Relaxed structures from a DFT study of interstitial H in amorphous Ga-Zn oxide (Ga:Zn = 1:2)

They can include metastable forms and reference structures, such as a clean host or a free molecule. Learned potentials proposed many of the starting structures, and made any amorphous part.

A periodic cell (Ga24HO84Zn48, charge +1), relaxed in r2SCAN:
157
Lattice="12.6149 0 0 0 12.6149 0 0 0 12.6149" pbc="T T T"
Ga 1.295 7.13 0.084
Zn 5.937 1.308 0.168
O 11.477 0.462 0.39
Zn 4.16 5.73 0.371
O 4.562 12.541 0.629
Zn 12.089 2.396 0.794
O 1.15 3.35 0.833
O 1.468 12.439 0.924
Zn 6.67 3.962 0.989
Zn 10.642 6.789 1.019
O 12.402 7.685 0.961
O 8.615 4.375 1.06
O 9.274 8.169 1.117
O 4.462 9.284 1.155
O 8.67 0.826 1.272
O 2.587 6.631 1.287
O 5.617 5.415 1.482
Ga 3.054 0.168 1.672
Ga 8.249 11.643 1.658
Zn 5.06 10.892 1.826
Zn 12.448 12.56 1.925
O 6.328 2.225 2.092
Zn 3.358 8.321 2.295
O 3.234 1.851 2.488
Ga 1.639 2.823 2.538
O 6.66 11.493 2.552
O 0 1.922 2.674
Ga 0.122 8.278 2.672
O 9.425 10.67 2.665
Zn 8.787 5.105 2.834
Ga 9.477 8.777 2.831
O 1.682 9.153 2.849
Zn 8.187 1.935 2.911
O 10.296 6.319 2.982
O 3.248 11.531 3.005
Zn 2.19 6.01 3.149
Ga 4.936 2.193 3.289
Zn 5.26 5.608 3.309
O 11.247 8.974 3.428
O 3.84 6.94 3.645
O 1.724 4.256 3.658
O 12.549 11.881 3.697
O 0.491 6.824 3.83
O 7.195 5.73 3.934
Zn 1.565 10.743 3.887
Zn 10.921 10.879 3.86
O 8.91 3.496 4.029
O 4.732 3.843 4.068
O 8.52 0.648 4.289
Zn 6.952 12.19 4.312
Zn 12.355 1.058 4.438
Ga 11.42 6.193 4.434
O 8.494 8.486 4.4
O 5.263 0.755 4.498
Zn 3.894 11.973 4.75
O 11.595 4.373 4.939
Ga 7.271 7.254 4.955
O 1.102 2.129 5.245
Ga 0.786 3.932 5.209
Zn 3.76 8.074 5.196
Ga 10.189 3.204 5.346
O 3.793 10.055 5.416
Zn 7.657 4.44 5.495
Zn 0.699 7.952 5.642
O 5.734 8.013 5.627
O 10.981 1.564 5.745
O 0.705 9.926 5.715
O 10.353 10.988 5.76
Zn 9.465 0.2 5.862
Ga 4.734 3.818 5.904
Zn 8.742 9.801 5.857
O 7.182 11.027 5.872
O 11.54 7.187 5.974
Zn 5.618 9.928 6.059
O 2.591 12.403 6.103
O 6.431 3.074 6.201
Zn 5.336 1.248 6.387
O 2.374 7.455 6.404
O 3.772 2.43 6.546
Ga 2.218 1.494 6.576
O 4.363 5.432 6.596
O 7.423 6.22 6.56
Ga 11.887 10.526 6.747
O 9.174 3.734 6.829
O 1.299 4.691 6.754
Zn 2.336 10.598 6.764
Ga 2.666 5.847 7.189
Zn 5.6 6.77 7.261
Zn 7.814 2.386 7.424
Zn 11.993 1.383 7.508
O 8.499 0.51 7.55
O 8.675 8.961 7.629
O 12.56 12.039 7.595
Zn 7.044 11.661 7.82
O 5.522 0.217 7.916
Zn 8.516 6.988 7.882
Zn 11.468 7.28 7.858
O 1.203 1.949 8.044
O 5.681 9.96 8.014
O 11.358 9.375 8.124
O 2.528 9.74 8.431
Zn 1.039 3.92 8.642
Zn 10.006 4.197 8.62
O 10.6 2.015 8.747
O 10.039 6.266 8.727
O 4.695 7.489 8.818
Ga 4.232 9.281 8.888
O 2.56 5.341 8.988
Zn 7.052 9.065 8.989
Ga 9.632 9.936 8.976
Ga 9.443 0.663 9.167
O 7.078 2.241 9.186
O 10.351 11.642 9.185
O 11.828 4.262 9.327
Ga 5.515 1.258 9.423
O 7.911 10.77 9.441
Ga 12.157 11.836 9.397
O 0.045 7.247 9.454
O 3.995 2.217 9.634
O 5.826 4.804 9.674
Zn 2.197 1.445 9.789
O 7.576 7.415 9.772
Zn 4.027 4.132 9.884
Zn 1.916 6.829 9.993
Zn 12.078 8.929 10.094
Zn 5.845 6.614 10.184
Zn 2.147 10.473 10.174
Zn 11.837 2.534 10.323
O 12.49 0.704 10.367
Ga 7.036 3.628 10.378
O 8.756 4.309 10.403
O 1.242 3.007 10.54
Zn 11.876 5.752 10.503
Zn 9.326 6.944 10.478
O 10.056 8.899 10.571
O 4.174 10.049 10.62
O 0.245 10.583 10.571
O 2.509 12.357 10.685
O 5.911 0.216 10.942
O 8.916 0.708 10.927
Zn 7.583 11.837 11.038
O 2.162 8.146 11.402
Zn 4.26 11.907 11.352
O 0.854 5.68 11.65
O 3.512 4.504 11.732
Zn 0.802 12.5 11.803
Ga 1.779 4.072 11.896
O 10.394 5.968 11.865
O 5.183 7.197 11.922
O 6.553 2.932 11.998
Zn 3.942 8.768 12.032
O 10.653 2.821 12.132
Ga 9.502 4.311 12.09
Zn 9.238 9.376 12.263
Ga 9.822 1.057 12.458
H 5.877 7.344 12.581
O 8.175 10.879 12.59

A periodic cell (Ga24HO84Zn48, charge +1), relaxed in HSE06:
157
Lattice="12.6149 0 0 0 12.6149 0 0 0 12.6149" pbc="T T T"
Ga 1.294 7.118 0.087
Zn 5.923 1.318 0.167
O 11.468 0.473 0.389
Zn 4.157 5.728 0.369
O 4.553 12.54 0.629
Zn 12.079 2.4 0.799
O 1.147 3.343 0.827
O 1.471 12.448 0.914
Zn 6.676 3.958 0.993
Zn 10.64 6.789 1.026
O 12.402 7.679 0.959
O 8.615 4.386 1.062
O 9.267 8.163 1.126
O 4.451 9.286 1.153
O 8.677 0.819 1.272
O 2.578 6.621 1.291
O 5.611 5.404 1.479
Ga 3.05 0.172 1.668
Ga 8.249 11.643 1.659
Zn 5.063 10.893 1.812
Zn 12.456 12.569 1.911
O 6.324 2.22 2.099
Zn 3.347 8.316 2.286
O 3.233 1.853 2.482
Ga 1.64 2.824 2.528
O 6.663 11.482 2.549
O 0.006 1.924 2.671
Ga 0.113 8.267 2.666
O 9.428 10.666 2.652
Zn 8.797 5.098 2.843
Ga 9.467 8.784 2.831
O 1.666 9.145 2.839
Zn 8.189 1.925 2.916
O 10.314 6.296 2.987
O 3.227 11.542 3.001
Zn 2.189 6.008 3.155
Ga 4.933 2.189 3.29
Zn 5.266 5.604 3.304
O 11.238 8.963 3.416
O 3.841 6.941 3.638
O 1.718 4.249 3.652
O 12.531 11.882 3.681
O 0.49 6.826 3.828
O 7.198 5.73 3.942
Zn 1.543 10.744 3.855
Zn 10.918 10.862 3.864
O 8.917 3.492 4.04
O 4.736 3.836 4.069
O 8.517 0.634 4.286
Zn 6.948 12.184 4.308
Zn 12.352 1.06 4.429
Ga 11.431 6.187 4.439
O 8.491 8.484 4.398
O 5.256 0.752 4.497
Zn 3.879 11.973 4.741
O 11.602 4.369 4.945
Ga 7.276 7.249 4.959
O 1.1 2.121 5.245
Ga 0.79 3.921 5.203
Zn 3.769 8.069 5.194
Ga 10.194 3.208 5.352
O 3.808 10.054 5.404
Zn 7.663 4.438 5.504
Zn 0.703 7.954 5.638
O 5.74 8.002 5.627
O 10.98 1.567 5.739
O 0.696 9.928 5.718
O 10.355 10.985 5.761
Zn 9.465 0.202 5.861
Ga 4.736 3.815 5.899
Zn 8.74 9.801 5.86
O 7.179 11.024 5.87
O 11.556 7.17 5.98
Zn 5.624 9.911 6.073
O 2.608 12.409 6.12
O 6.428 3.079 6.207
Zn 5.318 1.255 6.386
O 2.378 7.442 6.395
O 3.763 2.436 6.533
Ga 2.217 1.495 6.572
O 4.359 5.42 6.599
O 7.435 6.226 6.562
O 1.308 4.68 6.742
Zn 2.345 10.588 6.741
O 9.181 3.732 6.832
Ga 11.884 10.527 6.753
Ga 2.663 5.838 7.182
Zn 5.599 6.756 7.254
Zn 7.811 2.39 7.432
Zn 11.993 1.38 7.505
O 8.508 0.518 7.555
O 8.678 8.97 7.637
O 12.548 12.037 7.599
Zn 7.045 11.669 7.813
O 5.538 0.238 7.919
Zn 8.509 7.002 7.895
Zn 11.462 7.285 7.865
O 1.205 1.949 8.037
O 5.683 9.971 8.021
O 11.353 9.379 8.127
O 2.549 9.741 8.415
Zn 1.039 3.921 8.635
Zn 10.006 4.205 8.628
O 10.033 6.27 8.729
O 10.604 2.008 8.75
O 4.729 7.502 8.817
Ga 4.242 9.281 8.888
O 2.554 5.35 8.979
Zn 7.059 9.085 8.996
Ga 9.632 9.941 8.983
Ga 9.451 0.659 9.167
O 7.077 2.256 9.192
O 10.355 11.641 9.189
O 11.829 4.261 9.325
Ga 5.524 1.267 9.428
O 7.919 10.784 9.439
Ga 12.154 11.842 9.398
O 0.03 7.254 9.471
O 4.006 2.223 9.631
O 5.828 4.814 9.7
Zn 2.208 1.458 9.784
O 7.582 7.431 9.777
Zn 4.031 4.137 9.897
Zn 1.894 6.823 9.997
Zn 12.063 8.94 10.103
Zn 2.16 10.499 10.136
Zn 5.858 6.627 10.193
Zn 11.84 2.53 10.317
O 12.492 0.701 10.37
Ga 7.035 3.634 10.386
O 8.752 4.309 10.415
O 1.241 3.009 10.537
Zn 11.873 5.746 10.508
Zn 9.331 6.952 10.479
O 10.05 8.912 10.58
O 4.17 10.046 10.617
O 0.26 10.588 10.555
O 2.517 12.364 10.674
O 5.91 0.223 10.944
O 8.929 0.703 10.925
Zn 7.588 11.844 11.039
Zn 4.264 11.906 11.347
O 2.166 8.123 11.415
O 3.498 4.499 11.74
O 0.846 5.672 11.658
Zn 0.814 12.48 11.789
Ga 1.771 4.068 11.894
O 10.389 5.966 11.868
O 5.188 7.197 11.933
O 6.545 2.937 11.999
Zn 3.942 8.764 12.027
O 10.642 2.827 12.14
Ga 9.499 4.314 12.095
Zn 9.23 9.38 12.28
Ga 9.82 1.062 12.459
H 5.87 7.34 12.599
O 8.162 10.88 12.595

A periodic cell (Ga24HO84Zn48, charge +1), relaxed in r2SCAN:
157
Lattice="12.6149 0 0 0 12.6149 0 0 0 12.6149" pbc="T T T"
Ga 1.254 7.119 0.128
H 5.706 7.444 0.145
Zn 6.195 1.241 0.24
Zn 4.087 5.73 0.422
O 11.314 0.514 0.537
O 4.585 12.562 0.654
Zn 12.026 2.385 0.821
O 1.093 3.349 0.838
O 1.459 12.522 0.895
Zn 6.644 3.986 0.97
Zn 10.569 6.832 1.007
O 12.353 7.668 0.986
O 8.375 0.764 1.094
O 8.6 4.383 1.051
O 9.104 8.091 1.114
O 4.379 9.296 1.196
O 2.524 6.613 1.346
O 5.559 5.386 1.504
Ga 8.139 11.533 1.552
Ga 3.057 0.211 1.663
Zn 5.001 10.899 1.837
Zn 12.447 12.557 1.917
O 6.314 2.268 2.132
Zn 3.298 8.312 2.333
O 3.219 1.886 2.494
Ga 1.612 2.838 2.538
O 9.364 10.678 2.601
O 6.614 11.443 2.567
O 12.61 1.925 2.703
Ga 0.055 8.282 2.688
Zn 8.776 5.106 2.816
Ga 9.398 8.795 2.77
Zn 8.127 1.905 2.904
O 1.618 9.156 2.852
O 10.29 6.292 2.994
O 3.174 11.575 3.011
Zn 2.145 6.014 3.209
Ga 4.91 2.216 3.313
Zn 5.214 5.593 3.323
O 11.164 8.981 3.403
O 1.695 4.248 3.691
O 3.809 6.935 3.678
O 12.5 11.867 3.691
Zn 10.842 10.896 3.818
O 7.162 5.723 3.895
O 0.45 6.85 3.88
Zn 1.522 10.751 3.882
O 8.901 3.483 4.02
O 4.691 3.854 4.115
O 8.554 0.618 4.232
Zn 6.963 12.182 4.286
Zn 12.337 1.044 4.44
O 8.457 8.5 4.384
O 5.264 0.759 4.5
Ga 11.388 6.176 4.454
Zn 3.894 11.967 4.739
Ga 7.226 7.256 4.894
O 11.597 4.365 4.974
Ga 0.78 3.905 5.249
Zn 3.766 8.065 5.234
O 1.066 2.099 5.309
Ga 10.181 3.195 5.34
Zn 7.65 4.421 5.44
O 3.825 10.046 5.393
Zn 0.654 7.956 5.647
O 10.964 1.555 5.747
O 5.729 7.987 5.671
O 0.71 9.925 5.726
O 10.341 10.988 5.748
Zn 9.447 0.2 5.853
Ga 4.733 3.825 5.949
Zn 8.724 9.81 5.855
O 7.192 11.046 5.861
O 11.454 7.169 6.015
Zn 5.641 9.919 6.071
O 2.638 12.382 6.147
O 6.433 3.084 6.199
Zn 5.327 1.234 6.394
O 2.343 7.438 6.402
O 7.502 6.216 6.492
Ga 2.224 1.466 6.603
O 3.766 2.424 6.551
O 4.408 5.44 6.688
Ga 11.885 10.555 6.742
O 9.186 3.749 6.823
O 1.326 4.668 6.789
Zn 2.374 10.551 6.751
Ga 2.677 5.848 7.202
Zn 5.72 6.732 7.326
Zn 7.822 2.409 7.419
Zn 8.911 7.009 7.417
O 8.492 0.533 7.537
Zn 12.011 1.393 7.492
O 8.653 8.905 7.64
O 12.595 12.059 7.586
Zn 7.047 11.664 7.836
Zn 11.597 7.316 7.911
O 5.554 0.269 7.956
O 5.768 10.025 8.012
O 1.227 1.94 8.08
O 11.379 9.371 8.091
O 2.649 9.676 8.411
Zn 10.025 4.179 8.617
O 10.616 2.021 8.738
Zn 1.058 3.922 8.67
O 10.049 6.274 8.677
O 5.126 7.623 8.93
Ga 4.364 9.333 8.929
O 2.607 5.408 9.016
Zn 7.093 8.98 9.049
Ga 9.669 9.912 8.986
Ga 9.467 0.648 9.135
O 10.38 11.638 9.089
O 7.104 2.329 9.183
O 11.843 4.274 9.342
O 7.959 10.745 9.403
Ga 12.168 11.858 9.391
Ga 5.572 1.317 9.458
O 0.052 7.27 9.523
O 4.08 2.335 9.627
Zn 2.32 1.529 9.769
O 5.908 4.957 9.794
Zn 4.105 4.247 9.931
Zn 1.906 6.838 10.055
Zn 2.205 10.535 10.078
Zn 12.061 8.957 10.201
Zn 11.835 2.53 10.332
Ga 7.078 3.685 10.4
O 8.79 4.391 10.383
Zn 9.336 6.912 10.384
O 12.38 0.68 10.464
O 1.249 2.996 10.543
Zn 11.888 5.744 10.545
Zn 6.039 6.713 10.459
O 10.106 8.896 10.542
O 0.328 10.606 10.514
O 7.637 7.837 10.582
O 4.179 10.096 10.648
O 2.567 12.419 10.626
O 8.918 0.646 10.882
O 5.954 0.253 10.958
Zn 7.585 11.778 11
Zn 4.301 11.962 11.382
O 2.111 8.155 11.458
O 0.877 5.671 11.664
Zn 0.901 12.538 11.749
O 3.51 4.478 11.772
Ga 1.776 4.05 11.914
O 10.415 5.973 11.863
O 6.647 2.929 12.002
Zn 8.672 9.011 12.046
O 10.604 2.818 12.116
Ga 9.505 4.339 12.091
O 5.068 7.236 12.062
Zn 3.858 8.828 12.061
Ga 9.731 1.07 12.443
O 7.929 10.704 12.542

A periodic cell (Ga24HO84Zn48, charge +1), relaxed in r2SCAN:
157
Lattice="12.6149 0 0 0 12.6149 0 0 0 12.6149" pbc="T T T"
Zn 6.231 1.226 0.238
Ga 1.247 7.101 0.153
H 5.703 7.421 0.157
Zn 4.071 5.726 0.434
O 11.277 0.524 0.566
O 4.585 12.559 0.654
Zn 12.003 2.384 0.827
O 1.075 3.34 0.841
O 1.455 12.521 0.894
Zn 6.629 3.987 0.958
O 8.585 4.394 1.037
Zn 10.549 6.825 0.997
O 12.347 7.635 1.023
O 8.333 0.761 1.066
O 9.098 8.094 1.108
O 4.364 9.289 1.21
O 2.509 6.593 1.379
O 5.546 5.382 1.512
Ga 8.133 11.525 1.532
Ga 3.055 0.214 1.659
Zn 4.994 10.896 1.836
Zn 12.442 12.561 1.915
O 6.306 2.277 2.136
Zn 3.297 8.297 2.349
O 3.208 1.888 2.497
Ga 1.599 2.838 2.541
O 9.372 10.691 2.583
O 6.614 11.43 2.558
O 12.602 1.92 2.711
Ga 0.034 8.267 2.717
Zn 8.745 5.104 2.808
Ga 9.385 8.811 2.757
Zn 8.108 1.915 2.911
O 1.608 9.117 2.89
O 10.271 6.278 2.987
O 3.169 11.573 3.007
Zn 2.122 6.021 3.249
Ga 4.9 2.222 3.315
Zn 5.201 5.59 3.332
O 11.146 8.979 3.417
O 1.663 4.252 3.693
O 3.791 6.927 3.705
O 12.508 11.858 3.688
Zn 10.839 10.902 3.815
O 7.145 5.725 3.893
Zn 1.526 10.743 3.87
O 8.896 3.487 4.02
O 0.402 6.853 3.967
O 4.665 3.855 4.124
O 8.553 0.619 4.222
Zn 6.958 12.187 4.271
Zn 12.346 1.033 4.444
O 8.441 8.519 4.367
O 5.258 0.762 4.498
Ga 11.329 6.155 4.468
Zn 3.892 11.965 4.736
Ga 7.223 7.263 4.886
O 11.589 4.359 4.995
O 1.066 2.097 5.321
Ga 10.175 3.177 5.334
Ga 0.774 3.902 5.263
Zn 3.754 8.05 5.267
O 3.813 10.035 5.384
Zn 7.668 4.451 5.465
O 10.966 1.544 5.742
Zn 0.618 7.962 5.658
O 5.723 7.973 5.678
O 0.693 9.909 5.734
O 10.344 10.997 5.744
Zn 9.44 0.203 5.847
Zn 8.712 9.833 5.843
O 7.176 11.053 5.845
Ga 4.737 3.832 5.957
O 11.219 7.139 6.052
Zn 5.635 9.912 6.057
O 2.637 12.378 6.144
O 6.44 3.099 6.197
Zn 5.335 1.238 6.394
O 2.304 7.421 6.415
O 7.601 6.261 6.478
Ga 2.233 1.464 6.607
O 3.772 2.427 6.561
O 4.43 5.452 6.704
Zn 2.373 10.547 6.749
Ga 11.879 10.565 6.749
O 9.19 3.737 6.821
O 1.329 4.672 6.799
Zn 9.223 7.064 7.108
Ga 2.692 5.843 7.219
Zn 5.804 6.713 7.331
Zn 7.825 2.407 7.42
O 8.489 0.528 7.531
Zn 12.019 1.39 7.488
O 8.694 8.894 7.603
O 12.613 12.058 7.59
Zn 7.046 11.655 7.834
Zn 11.671 7.306 7.946
O 5.558 0.27 7.955
O 5.782 10.02 7.993
O 1.235 1.936 8.085
O 11.413 9.354 8.085
O 2.676 9.669 8.402
Zn 10.03 4.221 8.597
O 10.068 6.285 8.628
O 10.626 2.009 8.731
Zn 1.059 3.916 8.679
O 5.169 7.623 8.919
Ga 4.392 9.329 8.929
O 2.616 5.397 9.03
Zn 7.129 8.931 8.982
Ga 9.68 9.891 8.965
Ga 9.478 0.634 9.122
O 10.391 11.622 9.057
O 7.106 2.33 9.182
O 11.844 4.271 9.346
O 7.968 10.716 9.382
Ga 12.172 11.854 9.395
Ga 5.582 1.311 9.463
O 4.09 2.329 9.64
O 0.089 7.27 9.551
Zn 2.331 1.528 9.77
O 5.906 4.958 9.798
Zn 4.112 4.238 9.947
Zn 1.931 6.815 10.093
Zn 2.22 10.535 10.059
Zn 12.064 8.957 10.218
Zn 11.825 2.522 10.328
Zn 9.317 6.89 10.302
Ga 7.082 3.688 10.394
O 8.788 4.409 10.369
O 12.362 0.667 10.485
O 1.245 2.982 10.547
Zn 6.048 6.715 10.467
O 10.116 8.886 10.525
O 0.345 10.602 10.509
Zn 11.884 5.742 10.553
O 7.646 7.832 10.574
O 4.183 10.085 10.649
O 2.577 12.415 10.62
O 8.924 0.62 10.866
O 5.967 0.238 10.956
Zn 7.592 11.747 10.978
Zn 4.31 11.956 11.383
O 2.116 8.135 11.491
O 0.871 5.66 11.679
Zn 0.916 12.532 11.743
O 3.499 4.473 11.782
O 10.407 5.981 11.85
Ga 1.766 4.036 11.921
O 6.653 2.925 11.994
Zn 8.665 8.987 12.019
O 10.587 2.818 12.109
Ga 9.499 4.35 12.081
O 5.066 7.226 12.069
Zn 3.863 8.824 12.069
Ga 9.711 1.072 12.433
O 7.928 10.684 12.53

A periodic cell (Ga24HO84Zn48, charge +1), relaxed in HSE06:
157
Lattice="12.6149 0 0 0 12.6149 0 0 0 12.6149" pbc="T T T"
Ga 1.255 7.109 0.126
Zn 6.029 1.293 0.199
H 5.702 7.427 0.158
Zn 4.089 5.718 0.42
O 11.39 0.499 0.459
O 4.553 12.556 0.64
Zn 12.05 2.384 0.809
O 1.117 3.34 0.83
O 1.466 12.487 0.887
Zn 6.661 3.971 0.985
O 8.604 4.383 1.048
Zn 10.567 6.834 1.008
O 12.355 7.66 0.979
O 9.1 8.09 1.126
O 8.52 0.764 1.166
O 4.378 9.302 1.194
O 2.524 6.609 1.341
O 5.556 5.365 1.5
Ga 8.168 11.558 1.564
Ga 3.041 0.195 1.669
Zn 5.027 10.901 1.815
Zn 12.454 12.554 1.899
O 6.311 2.235 2.115
Zn 3.293 8.313 2.323
O 3.222 1.873 2.487
Ga 1.622 2.832 2.531
O 9.364 10.669 2.616
O 6.628 11.462 2.552
O 0.006 1.917 2.686
Ga 0.049 8.267 2.68
Zn 8.792 5.094 2.822
Ga 9.39 8.797 2.777
O 1.606 9.144 2.843
Zn 8.16 1.885 2.886
O 10.309 6.271 2.996
O 3.164 11.57 3.014
Zn 2.147 6.012 3.203
Ga 4.917 2.198 3.306
Zn 5.221 5.585 3.315
O 11.161 8.963 3.392
O 1.696 4.242 3.679
O 3.813 6.934 3.666
O 12.486 11.865 3.673
Zn 10.849 10.87 3.83
O 7.166 5.719 3.898
O 0.451 6.845 3.872
Zn 1.504 10.745 3.857
O 8.914 3.479 4.024
O 4.705 3.837 4.106
O 8.527 0.634 4.27
Zn 6.96 12.177 4.287
Zn 12.34 1.044 4.426
O 8.457 8.488 4.39
O 5.252 0.75 4.497
Ga 11.401 6.167 4.458
Zn 3.879 11.961 4.738
Ga 7.23 7.244 4.897
O 11.605 4.357 4.976
Ga 0.786 3.893 5.236
Zn 3.777 8.055 5.228
O 1.078 2.091 5.287
Ga 10.187 3.193 5.344
Zn 7.658 4.408 5.439
O 3.834 10.038 5.391
Zn 0.663 7.95 5.642
O 10.971 1.555 5.738
O 5.736 7.973 5.673
O 0.702 9.919 5.729
O 10.34 10.977 5.752
Zn 9.45 0.197 5.861
Ga 4.735 3.819 5.936
Zn 8.717 9.805 5.862
O 7.187 11.034 5.859
O 11.48 7.148 6.022
Zn 5.643 9.901 6.086
O 6.43 3.085 6.203
O 2.645 12.382 6.16
Zn 5.315 1.244 6.385
O 2.352 7.423 6.393
O 3.758 2.43 6.539
O 7.508 6.209 6.49
Ga 2.224 1.466 6.591
O 4.404 5.426 6.684
Zn 2.379 10.539 6.737
Ga 11.878 10.542 6.744
O 9.191 3.738 6.825
O 1.336 4.656 6.77
Ga 2.675 5.836 7.19
Zn 5.717 6.712 7.318
Zn 7.819 2.404 7.426
Zn 8.884 7.014 7.441
Zn 12.006 1.385 7.493
O 8.502 0.533 7.552
O 12.574 12.046 7.583
O 8.646 8.909 7.659
Zn 7.045 11.669 7.832
O 5.563 0.284 7.945
Zn 11.573 7.319 7.923
O 5.758 10.047 8.019
O 1.222 1.942 8.058
O 11.362 9.373 8.097
O 2.662 9.666 8.402
Zn 10.016 4.181 8.628
O 10.616 2.011 8.743
Zn 1.055 3.92 8.655
O 10.028 6.281 8.694
O 5.189 7.649 8.922
Ga 4.369 9.333 8.927
O 2.602 5.418 9.003
Ga 9.658 9.919 9.002
Ga 9.472 0.642 9.148
Zn 7.085 8.997 9.064
O 10.38 11.635 9.117
O 7.081 2.338 9.184
O 11.839 4.274 9.329
Ga 5.556 1.321 9.446
O 7.956 10.758 9.414
Ga 12.167 11.852 9.384
O 0.032 7.275 9.537
O 4.062 2.325 9.626
Zn 2.292 1.517 9.768
O 5.905 4.962 9.806
Zn 4.104 4.238 9.933
Zn 1.881 6.834 10.051
Zn 2.205 10.532 10.056
Zn 12.043 8.962 10.215
Zn 11.841 2.524 10.32
O 12.432 0.685 10.417
Ga 7.066 3.682 10.404
O 8.782 4.358 10.4
Zn 9.348 6.942 10.405
O 1.245 3.006 10.532
Zn 11.886 5.732 10.546
Zn 6.05 6.719 10.469
O 0.328 10.604 10.508
O 7.642 7.848 10.606
O 10.098 8.911 10.556
O 4.176 10.077 10.646
O 2.558 12.403 10.615
O 5.932 0.256 10.948
O 8.93 0.658 10.896
Zn 7.585 11.804 11.011
Zn 4.286 11.945 11.359
O 2.114 8.138 11.464
O 0.87 5.664 11.669
Zn 0.877 12.487 11.745
O 3.501 4.477 11.767
Ga 1.774 4.048 11.905
O 10.409 5.965 11.863
O 6.589 2.941 11.996
O 10.618 2.821 12.127
Ga 9.51 4.331 12.094
O 5.072 7.227 12.071
Zn 3.862 8.814 12.061
Zn 8.647 9.026 12.07
Ga 9.776 1.061 12.446
O 7.939 10.735 12.556

A periodic cell (Ga24HO84Zn48, charge +1), relaxed in r2SCAN:
157
Lattice="12.6149 0 0 0 12.6149 0 0 0 12.6149" pbc="T T T"
Zn 6.271 1.212 0.239
Ga 1.239 7.212 0.17
Zn 4.126 5.959 0.301
O 11.264 0.498 0.607
O 4.59 12.536 0.649
Zn 12.006 2.35 0.861
O 1.067 3.351 0.875
O 1.46 12.545 0.892
O 8.307 0.765 1.039
Zn 6.638 4.008 0.979
O 8.584 4.354 1.04
Zn 10.544 6.812 1.023
O 12.329 7.596 1.083
O 9.1 8.078 1.131
O 4.408 9.217 1.152
O 5.465 5.384 1.421
O 2.517 6.635 1.355
Ga 8.139 11.521 1.524
Ga 3.068 0.183 1.667
Zn 5.036 10.842 1.751
Zn 12.464 12.532 1.93
O 6.321 2.301 2.143
Zn 3.301 8.321 2.344
O 3.225 1.882 2.481
O 6.613 11.417 2.542
Ga 1.612 2.826 2.571
O 9.394 10.708 2.571
O 0.004 1.905 2.73
Zn 8.762 5.094 2.811
Ga 0.033 8.264 2.758
Ga 9.396 8.829 2.758
Zn 8.105 1.923 2.934
O 1.609 9.122 2.889
O 10.282 6.257 3.021
O 3.17 11.55 3.016
Zn 2.121 6.026 3.217
Ga 4.907 2.224 3.316
Zn 5.188 5.609 3.26
O 11.146 8.986 3.446
O 1.679 4.257 3.704
O 3.788 6.932 3.693
O 12.518 11.851 3.711
O 7.128 5.73 3.834
Zn 10.837 10.911 3.836
Zn 1.534 10.725 3.912
O 8.906 3.491 4.046
O 0.415 6.852 3.999
O 4.681 3.872 4.103
O 8.557 0.61 4.215
Zn 6.96 12.17 4.256
O 8.454 8.537 4.361
O 5.262 0.765 4.498
Zn 12.352 1.026 4.466
Ga 11.342 6.151 4.502
Zn 3.896 11.955 4.74
Ga 7.239 7.266 4.832
O 11.605 4.352 5.02
O 1.08 2.097 5.332
Ga 0.793 3.907 5.28
Zn 3.766 8.048 5.26
Ga 10.185 3.181 5.369
Zn 7.678 4.456 5.447
O 3.804 10.03 5.397
O 5.746 7.983 5.634
Zn 0.623 7.956 5.703
O 10.969 1.539 5.758
O 0.707 9.908 5.763
O 10.342 10.999 5.761
O 7.199 11.062 5.836
Zn 9.428 0.203 5.857
Ga 4.747 3.853 5.937
Zn 8.716 9.821 5.869
Zn 5.647 9.918 6.044
O 11.245 7.124 6.098
O 6.449 3.121 6.198
O 2.669 12.38 6.177
Zn 5.341 1.255 6.388
O 7.651 6.261 6.414
O 2.326 7.425 6.425
Ga 2.25 1.467 6.622
O 3.779 2.453 6.561
O 4.444 5.452 6.735
O 1.342 4.676 6.82
Zn 2.389 10.545 6.796
Ga 11.879 10.561 6.766
O 9.205 3.743 6.854
Zn 9.268 7.049 7.101
Ga 2.697 5.856 7.241
Zn 5.858 6.709 7.271
O 8.488 0.553 7.547
Zn 12.032 1.392 7.501
Zn 7.815 2.441 7.457
O 8.702 8.866 7.618
O 12.605 12.064 7.6
Zn 7.056 11.679 7.842
O 5.599 0.344 7.972
Zn 11.703 7.318 8.022
O 5.757 10.148 7.959
O 1.251 1.945 8.102
O 11.419 9.353 8.104
O 2.679 9.647 8.449
Zn 10.065 4.236 8.621
O 10.642 2.021 8.746
Zn 1.069 3.931 8.702
O 10.08 6.283 8.657
O 5.368 7.746 8.81
Ga 4.426 9.395 8.916
Zn 7.118 8.906 8.956
Ga 9.699 9.857 8.999
Ga 9.491 0.643 9.127
O 2.635 5.403 9.053
O 10.375 11.616 9.071
O 7.112 2.392 9.227
O 11.866 4.277 9.417
O 7.967 10.665 9.394
Ga 12.158 11.857 9.402
Ga 5.602 1.35 9.496
O 0.209 7.267 9.573
O 4.089 2.351 9.694
Zn 2.333 1.489 9.782
Zn 4.126 4.284 9.752
O 5.893 5.021 9.804
Zn 2.202 6.922 10.238
Zn 2.185 10.396 10.177
Zn 11.843 2.516 10.35
Zn 9.277 6.842 10.331
Zn 12.115 8.905 10.331
Ga 7.044 3.754 10.438
O 8.764 4.441 10.438
O 12.376 0.673 10.498
Zn 5.88 6.814 10.52
O 10.125 8.827 10.545
O 0.297 10.628 10.541
O 1.292 2.986 10.565
Zn 12.019 5.779 10.59
O 2.579 12.368 10.611
O 7.589 7.774 10.662
O 4.226 10.075 10.662
O 8.917 0.627 10.868
O 5.986 0.243 10.967
Zn 7.6 11.723 10.968
O 4.119 6.992 11.309
Zn 4.321 11.944 11.362
O 1.837 8.448 11.551
O 1.094 5.706 11.675
Zn 0.922 12.454 11.734
O 3.62 4.222 11.896
O 10.503 5.947 11.877
O 6.376 2.986 11.982
Ga 1.764 4.008 11.961
Zn 3.825 8.772 12.039
Zn 8.594 8.931 12.038
O 10.605 2.797 12.131
H 4.224 3.486 12.1
Ga 9.554 4.35 12.106
Ga 9.724 1.049 12.434
O 7.933 10.673 12.528
